Relaxed structures from a DFT study of TaCl5 adsorbed on bare Ru(0001)

They can include metastable forms and reference structures, such as a clean host or a free molecule. Learned potentials proposed many of the starting structures, and made any amorphous part.

A slab (Cl5Ru64Ta), relaxed in r2SCAN+rVV10 with the first 32 atoms held:
70
Lattice="10.788 0 0 -5.394 9.3427 0 0 0 27" pbc="T T F"
Ru 0 1.557 5
Ru 2.697 1.557 5
Ru 5.394 1.557 5
Ru 8.091 1.557 5
Ru -1.349 3.893 5
Ru 1.349 3.893 5
Ru 4.045 3.893 5
Ru 6.743 3.893 5
Ru -2.697 6.229 5
Ru 0 6.229 5
Ru 2.697 6.229 5
Ru 5.394 6.229 5
Ru -4.045 8.564 5
Ru -1.349 8.564 5
Ru 1.349 8.564 5
Ru 4.045 8.564 5
Ru 1.349 0.779 7.126
Ru 4.045 0.779 7.126
Ru 6.743 0.779 7.126
Ru 9.44 0.779 7.126
Ru 0 3.114 7.126
Ru 2.697 3.114 7.126
Ru 5.394 3.114 7.126
Ru 8.091 3.114 7.126
Ru -1.349 5.45 7.126
Ru 1.349 5.45 7.126
Ru 4.045 5.45 7.126
Ru 6.743 5.45 7.126
Ru -2.697 7.786 7.126
Ru 0 7.786 7.126
Ru 2.697 7.786 7.126
Ru 5.394 7.786 7.126
Ru 2.71 1.546 9.248
Ru 8.1 1.546 9.241
Ru 6.748 3.888 9.237
Ru -0.005 6.228 9.191
Ru 5.406 6.228 9.22
Ru 4.05 8.551 9.248
Ru 0.008 1.555 9.251
Ru 5.407 1.552 9.257
Ru -1.34 3.887 9.254
Ru 1.368 3.9 9.254
Ru 4.043 3.893 9.264
Ru -2.689 6.213 9.261
Ru 2.706 6.208 9.277
Ru -4.037 8.562 9.259
Ru -1.34 8.568 9.253
Ru 1.359 8.55 9.269
Ru 1.348 0.749 11.281
Ru 4.067 0.762 11.286
Ru 6.742 0.795 11.288
Ru 9.463 0.796 11.282
Ru -0.021 3.087 11.282
Ru 2.691 3.078 11.346
Ru 5.424 3.07 11.286
Ru 8.085 3.088 11.287
Ru -1.342 5.436 11.299
Ru 6.769 5.463 11.278
Ru -2.709 7.796 11.281
Ru -0.019 7.791 11.304
Ru 5.437 7.813 11.28
Ru 1.299 5.425 11.381
Ru 4.137 5.414 11.391
Ru 2.729 7.823 11.354
Cl 0.043 6.194 13.37
Ta 2.617 5.559 13.528
Cl 2.381 3.116 13.743
Cl 5.015 5.209 13.665
Cl 2.902 7.966 13.762
Cl 2.272 5.528 15.869

A slab (Cl5Ru64Ta), relaxed in r2SCAN+rVV10 with the first 32 atoms held:
70
Lattice="10.788 0 0 -5.394 9.3427 0 0 0 27" pbc="T T F"
Ru 0 1.557 5
Ru 2.697 1.557 5
Ru 5.394 1.557 5
Ru 8.091 1.557 5
Ru -1.349 3.893 5
Ru 1.349 3.893 5
Ru 4.045 3.893 5
Ru 6.743 3.893 5
Ru -2.697 6.229 5
Ru 0 6.229 5
Ru 2.697 6.229 5
Ru 5.394 6.229 5
Ru -4.045 8.564 5
Ru -1.349 8.564 5
Ru 1.349 8.564 5
Ru 4.045 8.564 5
Ru 1.349 0.779 7.126
Ru 4.045 0.779 7.126
Ru 6.743 0.779 7.126
Ru 9.44 0.779 7.126
Ru 0 3.114 7.126
Ru 2.697 3.114 7.126
Ru 5.394 3.114 7.126
Ru 8.091 3.114 7.126
Ru -1.349 5.45 7.126
Ru 1.349 5.45 7.126
Ru 4.045 5.45 7.126
Ru 6.743 5.45 7.126
Ru -2.697 7.786 7.126
Ru 0 7.786 7.126
Ru 2.697 7.786 7.126
Ru 5.394 7.786 7.126
Ru -1.347 3.892 9.242
Ru 4.055 3.897 9.209
Ru 2.705 6.223 9.243
Ru -4.044 8.553 9.207
Ru 1.351 8.563 9.236
Ru 4.055 8.56 9.243
Ru 8.099 1.55 9.256
Ru 0.02 1.559 9.26
Ru 2.692 1.56 9.28
Ru 5.39 1.555 9.254
Ru 1.357 3.874 9.261
Ru 6.754 3.888 9.258
Ru -2.687 6.221 9.258
Ru 0.011 6.225 9.255
Ru 5.393 6.229 9.273
Ru -1.349 8.569 9.254
Ru 4.073 0.762 11.347
Ru 6.76 0.779 11.282
Ru 9.395 0.767 11.281
Ru 5.435 3.129 11.278
Ru 8.069 3.111 11.285
Ru 4.062 5.45 11.292
Ru 6.756 5.441 11.289
Ru -1.357 5.471 11.284
Ru 1.337 5.495 11.28
Ru -2.688 7.743 11.277
Ru 0.008 7.77 11.282
Ru 2.676 7.797 11.285
Ru 5.403 7.773 11.294
Ru 1.296 0.729 11.388
Ru -0.029 3.133 11.354
Ru 2.715 3.185 11.391
Ta 1.983 1.958 13.556
Cl 3.197 4.115 13.609
Cl -4.72 9.185 13.592
Cl 4.08 0.727 13.763
Cl -0.114 3.188 13.769
Cl 1.987 1.937 15.928

A slab (Cl5Ru64Ta), relaxed in rev-vdW-DF2 with the first 32 atoms held:
70
Lattice="10.8452 0 0 -5.4226 9.3922 0 0 0 27.1431" pbc="T T F"
Ru 0 1.565 5.026
Ru 2.711 1.565 5.026
Ru 5.423 1.565 5.026
Ru 8.134 1.565 5.026
Ru -1.356 3.914 5.026
Ru 1.356 3.914 5.026
Ru 4.066 3.914 5.026
Ru 6.779 3.914 5.026
Ru -2.711 6.262 5.026
Ru 0 6.262 5.026
Ru 2.711 6.262 5.026
Ru 5.423 6.262 5.026
Ru -4.066 8.609 5.026
Ru -1.356 8.609 5.026
Ru 1.356 8.609 5.026
Ru 4.066 8.609 5.026
Ru 1.356 0.783 7.164
Ru 4.066 0.783 7.164
Ru 6.779 0.783 7.164
Ru 9.49 0.783 7.164
Ru 0 3.131 7.164
Ru 2.711 3.131 7.164
Ru 5.423 3.131 7.164
Ru 8.134 3.131 7.164
Ru -1.356 5.479 7.164
Ru 1.356 5.479 7.164
Ru 4.066 5.479 7.164
Ru 6.779 5.479 7.164
Ru -2.711 7.827 7.164
Ru 0 7.827 7.164
Ru 2.711 7.827 7.164
Ru 5.423 7.827 7.164
Ru 5.428 6.228 9.229
Ru 0.007 1.555 9.32
Ru 2.717 1.568 9.293
Ru 5.43 1.561 9.317
Ru 8.142 1.567 9.294
Ru -1.349 3.905 9.295
Ru 1.362 3.905 9.293
Ru 4.071 3.91 9.315
Ru 6.787 3.91 9.317
Ru -2.708 6.262 9.291
Ru 0.006 6.265 9.289
Ru 2.721 6.261 9.292
Ru -4.047 8.621 9.282
Ru -1.347 8.61 9.303
Ru 1.362 8.608 9.3
Ru 4.06 8.621 9.285
Ru 8.129 3.146 11.348
Ru 0.006 3.165 11.347
Ru -1.325 5.46 11.343
Ru 1.325 5.455 11.344
Ru 0.005 7.832 11.347
Ru 5.428 7.822 11.266
Ru 4.101 0.795 11.352
Ru 6.753 0.796 11.353
Ru 2.722 3.148 11.35
Ru 5.428 3.111 11.36
Ru 4.048 5.493 11.379
Ru 6.803 5.494 11.379
Ru -2.681 7.786 11.378
Ru 2.687 7.783 11.381
Ru 1.377 0.816 11.459
Ru 9.476 0.815 11.46
Cl -3.593 6.873 13.525
Cl 3.588 6.869 13.523
Ta 5.42 8.731 13.602
Cl 1.735 0.954 13.872
Cl 9.112 0.964 13.872
Cl 5.413 8.161 15.901

A slab (Cl5Ru64Ta), relaxed in vdW-DF2 with the first 32 atoms held:
70
Lattice="11.1785 0 0 -5.5893 9.6809 0 0 0 27.9774" pbc="T T F"
Ru 0 1.613 5.181
Ru 2.795 1.613 5.181
Ru 5.589 1.613 5.181
Ru 8.384 1.613 5.181
Ru -1.398 4.034 5.181
Ru 1.398 4.034 5.181
Ru 4.191 4.034 5.181
Ru 6.987 4.034 5.181
Ru -2.795 6.455 5.181
Ru 0 6.455 5.181
Ru 2.795 6.455 5.181
Ru 5.589 6.455 5.181
Ru -4.191 8.874 5.181
Ru -1.398 8.874 5.181
Ru 1.398 8.874 5.181
Ru 4.191 8.874 5.181
Ru 1.398 0.807 7.384
Ru 4.191 0.807 7.384
Ru 6.987 0.807 7.384
Ru 9.782 0.807 7.384
Ru 0 3.227 7.384
Ru 2.795 3.227 7.384
Ru 5.589 3.227 7.384
Ru 8.384 3.227 7.384
Ru -1.398 5.647 7.384
Ru 1.398 5.647 7.384
Ru 4.191 5.647 7.384
Ru 6.987 5.647 7.384
Ru -2.795 8.068 7.384
Ru 0 8.068 7.384
Ru 2.795 8.068 7.384
Ru 5.589 8.068 7.384
Ru 5.595 6.435 9.52
Ru 0.008 1.597 9.61
Ru 2.802 1.615 9.576
Ru 5.597 1.606 9.596
Ru 8.392 1.614 9.575
Ru -1.391 4.026 9.573
Ru 1.4 4.027 9.58
Ru 4.197 4.028 9.591
Ru 6.994 4.033 9.603
Ru -2.793 6.452 9.574
Ru 0.006 6.457 9.568
Ru 2.801 6.456 9.578
Ru -4.182 8.879 9.572
Ru -1.39 8.873 9.593
Ru 1.407 8.867 9.589
Ru 4.197 8.883 9.607
Ru 4.232 0.821 11.691
Ru 6.955 0.819 11.693
Ru 5.591 3.206 11.702
Ru 8.368 3.248 11.685
Ru 0.011 3.269 11.685
Ru 2.809 3.253 11.691
Ru -1.358 5.632 11.686
Ru 1.38 5.621 11.685
Ru 4.185 5.622 11.683
Ru 6.997 5.66 11.72
Ru -2.757 8.018 11.71
Ru 2.772 8.023 11.749
Ru -0.008 8.07 11.692
Ru 5.572 8.07 11.693
Ru 1.426 0.838 11.784
Ru 9.771 0.87 11.815
Cl -3.836 7.101 13.976
Ta 5.392 9.005 14.104
Cl 3.249 7.615 14.207
Cl 1.708 0.876 14.319
Cl 9.501 1.253 14.332
Cl 5.54 8.406 16.426
